Relaxed structures: monolayer ZrS3 on NbS2

The learned potential PET-MAD placed the sheet on the contact. DFT then relaxed the sheet and the contact's outer planes.

The sheet on a slab of the contact (Nb26S94Zr14), relaxed in r2SCAN+rVV10:
134
Lattice="-7.2693 5.1548 0 -10.9039 -10.3096 0 0 0 32.4871" pbc="T T F"
S -14.632 -6.741 7.137
S -11.277 -6.344 7.137
S -7.922 -5.948 7.137
S -16.589 -3.965 7.137
S -13.234 -3.569 7.137
S -9.879 -3.172 7.137
S -6.524 -2.776 7.137
S -3.169 -2.379 7.137
S -11.836 -0.397 7.137
S -8.481 0 7.137
S -5.126 0.396 7.137
S -1.771 0.793 7.137
S -7.083 3.172 7.137
Nb -11.09 -8.327 8.675
Nb -16.403 -5.948 8.675
Nb -13.047 -5.551 8.675
Nb -9.692 -5.155 8.675
Nb -6.337 -4.758 8.675
Nb -15.005 -2.776 8.675
Nb -11.65 -2.379 8.675
Nb -8.294 -1.983 8.675
Nb -4.939 -1.586 8.675
Nb -1.584 -1.19 8.675
Nb -10.252 0.793 8.675
Nb -6.897 1.19 8.675
Nb -3.541 1.586 8.675
S -14.632 -6.741 10.2
S -11.277 -6.344 10.2
S -7.922 -5.948 10.2
S -16.589 -3.965 10.2
S -13.234 -3.569 10.2
S -9.879 -3.172 10.2
S -6.524 -2.776 10.2
S -3.169 -2.379 10.2
S -11.836 -0.397 10.2
S -8.481 0 10.2
S -5.126 0.396 10.2
S -1.771 0.793 10.2
S -7.083 3.172 10.2
S -12.844 -7.576 13.104
S -9.478 -7.177 13.103
S -18.105 -5.163 13.131
S -14.761 -4.756 13.133
S -11.421 -4.362 13.134
S -8.072 -3.972 13.137
S -4.718 -3.579 13.139
S -13.384 -1.62 13.101
S -10.027 -1.226 13.102
S -6.667 -0.831 13.109
S -3.297 -0.421 13.123
S -8.64 1.961 13.134
S -5.296 2.342 13.118
Nb -16.323 -6.009 14.639
Nb -12.979 -5.633 14.638
Nb -9.638 -5.234 14.64
Nb -6.282 -4.841 14.644
Nb -4.899 -1.578 14.65
Nb -1.526 -1.209 14.644
Nb -10.19 0.707 14.648
Nb -11.049 -8.316 14.651
Nb -14.957 -2.756 14.651
Nb -11.605 -2.362 14.653
Nb -8.257 -1.969 14.653
Nb -6.831 1.122 14.653
Nb -3.487 1.565 14.653
S -12.847 -7.57 16.2
S -9.482 -7.169 16.205
S -18.093 -5.169 16.166
S -14.748 -4.758 16.157
S -11.413 -4.364 16.154
S -8.071 -3.977 16.154
S -4.721 -3.59 16.155
S -13.387 -1.614 16.214
S -10.025 -1.226 16.218
S -6.66 -0.836 16.21
S -3.287 -0.429 16.188
S -8.645 1.953 16.162
S -5.3 2.342 16.182
S -8.191 -5.345 19.435
S -11.805 -2.248 19.44
S -8.17 -2.226 19.426
S -4.529 -2.211 19.436
S -11.823 -0.178 19.421
S -8.189 -0.156 19.433
S -11.795 -7.408 19.487
S -8.167 -7.415 19.467
S -15.467 -5.32 19.487
S -11.831 -5.339 19.465
S -4.557 -0.142 19.461
S -0.927 -0.146 19.484
S -8.157 2.94 19.462
S -4.521 2.922 19.485
Zr -13.626 -6.357 21.048
Zr -9.99 -6.361 21.032
Zr -13.627 -1.205 21.011
Zr -9.997 -1.2 21.001
Zr -6.366 -1.195 21.009
Zr -2.731 -1.193 21.029
Zr -6.362 3.958 21.047
S -9.995 -8.933 21.94
S -13.629 -3.779 21.926
S -9.994 -3.778 21.906
S -6.361 -3.777 21.896
S -9.996 1.379 21.904
S -6.362 1.379 21.923
S -2.726 1.378 21.939
S -15.447 -6.355 22.915
S -11.804 -6.355 22.908
S -8.168 -6.355 22.891
S -11.808 -1.2 22.876
S -8.183 -1.199 22.875
S -4.553 -1.198 22.888
S -8.186 3.956 22.905
Zr -11.813 -8.932 23.808
Zr -15.442 -3.775 23.802
Zr -11.806 -3.774 23.786
Zr -8.175 -3.775 23.772
Zr -4.546 -3.778 23.77
Zr -8.184 1.376 23.783
Zr -4.548 1.376 23.8
S -6.361 -4.811 25.342
S -9.984 -2.737 25.348
S -6.359 -2.741 25.342
S -10.006 0.339 25.346
S -10.004 2.409 25.348
S -13.636 -7.9 25.373
S -9.991 -7.895 25.373
S -17.259 -4.81 25.374
S -13.618 -4.807 25.364
S -9.986 -4.807 25.35
S -13.618 -2.736 25.362
S -6.373 0.337 25.36
S -2.732 0.339 25.372
S -6.372 2.407 25.362

The sheet on a slab of the contact (Nb32S112Zr16), relaxed in r2SCAN+rVV10:
160
Lattice="7.2693 5.1548 0 -7.2693 15.4644 0 0 0 32.7308" pbc="T T F"
S -0.454 1.826 7.188
S 2.726 2.792 7.188
S 0.454 5.047 7.188
S 3.635 6.014 7.188
S -1.817 7.303 7.188
S 1.363 8.269 7.188
S 4.543 9.236 7.188
S -4.089 9.558 7.188
S -0.909 10.524 7.188
S 2.272 11.491 7.188
S -3.18 12.78 7.188
S 0 13.746 7.188
S -5.452 15.035 7.188
S -2.272 16.001 7.188
S 0.909 16.968 7.188
S -1.363 19.223 7.188
Nb 1.363 1.396 8.764
Nb -0.909 3.651 8.764
Nb 2.272 4.618 8.764
Nb 5.452 5.584 8.764
Nb 0 6.873 8.764
Nb 3.18 7.84 8.764
Nb -2.272 9.128 8.764
Nb 0.909 10.095 8.764
Nb 4.089 11.061 8.764
Nb -4.543 11.383 8.764
Nb -1.363 12.35 8.764
Nb 1.817 13.317 8.764
Nb -3.635 14.605 8.764
Nb -0.454 15.572 8.764
Nb -2.726 17.827 8.764
Nb 0.454 18.794 8.764
S -0.454 1.826 10.328
S 2.726 2.792 10.328
S 0.454 5.047 10.328
S 3.635 6.014 10.328
S -1.817 7.303 10.328
S 1.363 8.269 10.328
S 4.543 9.236 10.328
S -4.089 9.558 10.328
S -0.909 10.524 10.328
S 2.272 11.491 10.328
S -3.18 12.78 10.328
S 0 13.746 10.328
S -5.452 15.035 10.328
S -2.272 16.001 10.328
S 0.909 16.968 10.328
S -1.363 19.223 10.328
S 4.01 4.14 13.24
S 7.212 5.132 13.234
S -0.515 8.688 13.225
S 2.666 9.646 13.228
S 0.37 11.872 13.246
S 3.572 12.864 13.234
S -4.144 16.417 13.228
S -0.966 17.376 13.234
S 0.815 3.155 13.25
S -1.428 5.431 13.253
S 1.736 6.37 13.259
S 4.904 7.329 13.251
S -2.822 10.887 13.255
S -5.061 13.165 13.258
S -1.899 14.104 13.266
S 1.268 15.06 13.255
Nb 1.305 1.299 14.823
Nb -1.021 3.587 14.797
Nb 2.187 4.509 14.808
Nb 5.382 5.466 14.808
Nb -0.123 6.886 14.802
Nb 3.049 7.829 14.787
Nb -2.335 9.025 14.827
Nb 0.839 10.03 14.822
Nb 3.985 11.043 14.812
Nb -4.66 11.317 14.798
Nb -1.454 12.244 14.812
Nb 1.746 13.195 14.814
Nb -3.757 14.617 14.812
Nb -0.582 15.558 14.796
Nb -2.798 17.767 14.821
Nb 0.351 18.775 14.816
S 1.742 6.381 16.335
S 4.895 7.335 16.343
S -1.892 14.114 16.349
S 0.802 3.17 16.376
S 4.004 4.147 16.401
S 7.202 5.131 16.413
S -1.418 5.43 16.354
S -0.509 8.679 16.424
S 2.678 9.627 16.396
S -2.836 10.897 16.377
S 0.364 11.873 16.401
S 3.565 12.857 16.417
S -5.054 13.161 16.359
S 1.26 15.063 16.351
S -4.14 16.414 16.424
S -0.956 17.362 16.396
S 5.326 5.53 19.636
S -1.938 7.561 19.637
S 1.702 7.573 19.646
S -1.952 12.712 19.645
S -1.929 15.832 19.642
S 1.712 2.414 19.666
S -1.957 5.492 19.696
S 1.687 5.503 19.666
S 5.348 7.599 19.693
S -1.926 10.644 19.697
S 1.688 10.678 19.661
S -5.59 12.743 19.697
S 1.69 12.748 19.665
S -5.57 15.809 19.66
S 1.713 15.829 19.675
S -1.945 17.901 19.687
Zr -0.118 1.384 21.232
Zr -0.122 6.546 21.228
Zr 3.514 6.545 21.226
Zr -3.754 11.7 21.245
Zr -0.122 11.706 21.237
Zr 3.508 11.707 21.234
Zr -3.753 16.845 21.235
Zr -0.124 16.851 21.242
S -0.118 3.966 22.127
S 3.515 3.966 22.126
S -3.757 9.123 22.133
S -0.121 9.122 22.127
S 3.508 9.123 22.127
S -3.751 14.275 22.133
S -0.125 14.278 22.132
S -0.122 19.431 22.132
S 1.697 1.389 23.102
S -1.938 6.547 23.099
S 1.696 6.545 23.097
S 5.33 6.542 23.098
S -1.936 11.7 23.11
S 1.695 11.699 23.106
S -1.941 16.853 23.109
S 1.695 16.854 23.111
Zr 1.697 3.968 23.995
Zr 5.329 3.969 23.999
Zr -1.937 9.12 24
Zr 1.696 9.12 23.997
Zr 5.33 9.121 23.992
Zr -5.574 14.277 24.001
Zr -1.939 14.277 24.006
Zr 1.696 14.276 24.003
S -0.122 2.932 25.564
S 3.511 2.934 25.568
S -0.123 5.003 25.563
S 3.511 5.005 25.567
S -3.755 8.084 25.569
S -0.12 8.083 25.568
S 3.515 8.085 25.564
S -3.754 10.155 25.571
S -0.12 10.154 25.57
S 3.515 10.156 25.565
S -3.758 13.242 25.573
S -0.12 13.241 25.574
S -3.758 15.313 25.572
S -0.12 15.312 25.574
S -0.123 18.399 25.57
S -0.123 20.469 25.568
